Relaxed surfaces of MnRh3SiGa (P3m1)

Miller indices refer to the conventional cell with roughly a = 4.2 Å, c = 5.2 Å. A slab's termination, or an adsorbate's site, needn't be the most stable one. Unless it was free, the lattice is the bulk crystal's, which may come from another functional.

A (11-20) slab with C added as an adsorbate (1 C, 4 Ga, 4 Mn, 12 Rh and 4 Si atoms, net moment 16.6 μB), relaxed in RPBE with the first 12 atoms held:
25
Lattice="5.3024 0 0 0 7.3806 0 0 0 20.7318" pbc="T T F"
Mn 5.273 0.035 5.719
Ga 3.687 5.019 5.685
Si 1.663 2.416 6.038
Rh 4.282 2.532 5.961
Rh 1.041 4.826 6.033
Rh 2.576 0.015 6.128
Mn 5.24 3.664 8.021
Si 1.656 6.118 8.022
Rh 4.43 6.137 8.006
Rh 0.934 1.239 8.101
Ga 3.669 1.251 8.067
Rh 2.591 3.651 8.18
Rh 0.977 4.887 10.149
Rh 2.573 7.339 10.073
Si 1.645 2.438 10.155
Rh 4.352 2.491 10.244
Ga 3.695 4.975 10.179
Mn 5.203 7.366 10.23
Si 1.423 6.269 12.115
Rh 1.012 1.303 12.166
Rh 2.594 3.909 12.291
Rh 4.039 6.329 12.445
Ga 3.65 1.491 12.565
Mn 0.003 3.852 12.57
C 3.908 4.673 13.453

A (11-20) slab with C added as an adsorbate (1 C, 4 Ga, 4 Mn, 12 Rh and 4 Si atoms, net moment 16.9 μB), relaxed in RPBE with the first 12 atoms held:
25
Lattice="5.3024 0 0 0 7.3806 0 0 0 20.7318" pbc="T T F"
Mn 5.273 0.035 5.719
Ga 3.687 5.019 5.685
Si 1.663 2.416 6.038
Rh 4.282 2.532 5.961
Rh 1.041 4.826 6.033
Rh 2.576 0.015 6.128
Mn 5.24 3.664 8.021
Si 1.656 6.118 8.022
Rh 4.43 6.137 8.006
Rh 0.934 1.239 8.101
Ga 3.669 1.251 8.067
Rh 2.591 3.651 8.18
Si 1.643 2.427 10.15
Ga 3.681 4.944 10.148
Rh 2.57 7.365 10.087
Rh 4.409 2.471 10.247
Rh 0.97 4.89 10.17
Mn 5.24 7.347 10.222
Rh 2.564 3.622 12.238
Si 1.714 6.079 12.187
Rh 1.126 1.171 12.299
Rh 4.277 6.136 12.264
Ga 3.783 1.212 12.437
Mn 5.24 3.693 12.652
C 1.353 2.753 13.436

A (11-20) slab with C added as an adsorbate (1 C, 4 Ga, 4 Mn, 12 Rh and 4 Si atoms, net moment 17.1 μB), relaxed in RPBE with the first 12 atoms held:
25
Lattice="5.3024 0 0 0 7.3806 0 0 0 20.7318" pbc="T T F"
Mn 5.273 0.035 5.719
Ga 3.687 5.019 5.685
Si 1.663 2.416 6.038
Rh 4.282 2.532 5.961
Rh 1.041 4.826 6.033
Rh 2.576 0.015 6.128
Mn 5.24 3.664 8.021
Si 1.656 6.118 8.022
Rh 4.43 6.137 8.006
Rh 0.934 1.239 8.101
Ga 3.669 1.251 8.067
Rh 2.591 3.651 8.18
Rh 2.618 7.327 10.061
Si 1.644 2.438 10.179
Rh 4.377 2.44 10.23
Rh 0.94 4.91 10.175
Ga 3.66 4.91 10.183
Mn 5.262 7.357 10.169
Rh 2.499 3.636 12.137
Rh 1.001 1.174 12.152
Rh 4.461 6.146 12.24
Si 2.048 6.408 12.287
Ga 3.638 1.25 12.545
Mn 5.09 3.484 12.647
C 0.935 4.979 12.652

A (11-20) slab (4 Ga, 4 Mn, 12 Rh and 4 Si atoms, net moment 17.8 μB), relaxed in RPBE with the first 12 atoms held:
24
Lattice="5.3024 0 0 0 7.3806 0 0 0 20.7318" pbc="T T F"
Mn 5.273 0.035 5.719
Ga 3.687 5.019 5.685
Si 1.663 2.416 6.038
Rh 4.282 2.532 5.961
Rh 1.041 4.826 6.033
Rh 2.576 0.015 6.128
Mn 5.24 3.664 8.021
Si 1.656 6.118 8.022
Rh 4.43 6.137 8.006
Rh 0.934 1.239 8.101
Ga 3.669 1.251 8.067
Rh 2.591 3.651 8.18
Rh 0.932 4.928 10.13
Rh 2.592 7.341 10.053
Si 1.659 2.427 10.209
Rh 4.429 2.447 10.225
Ga 3.668 4.942 10.165
Mn 5.243 7.355 10.209
Rh 2.576 3.709 12.105
Rh 1.04 1.139 12.197
Si 1.659 6.106 12.192
Rh 4.29 6.222 12.271
Ga 3.686 1.329 12.547
Mn 5.273 3.721 12.509
